Relaxed surfaces of HfSrF6 (Fm-3m)

Miller indices refer to the conventional cell with roughly a = 8.7 Å. A slab's termination, or an adsorbate's site, needn't be the most stable one. Unless it was free, the lattice is the bulk crystal's, which may come from another functional.

A (100) slab (18 F, 3 Hf and 3 Sr atoms), relaxed in r2SCAN:
24
Lattice="6.2483 0 0 0 6.2483 0 0 0 28.2418" pbc="T T F"
F 0 0 7.725
Hf 0 0 9.648
F 1.43 1.43 9.7
F 4.818 1.43 9.7
F 1.43 4.818 9.7
F 4.818 4.818 9.7
Sr 3.124 3.124 9.779
F 0 0 11.692
F 3.124 3.124 12.117
Sr 0 0 14.121
F 1.711 1.711 14.121
F 4.537 1.711 14.121
Hf 3.124 3.124 14.121
F 1.711 4.537 14.121
F 4.537 4.537 14.121
F 3.124 3.124 16.124
F 0 0 16.549
F 1.43 1.43 18.542
F 4.818 1.43 18.542
Sr 3.124 3.124 18.463
F 1.43 4.818 18.542
F 4.818 4.818 18.542
Hf 0 0 18.593
F 0 0 20.517
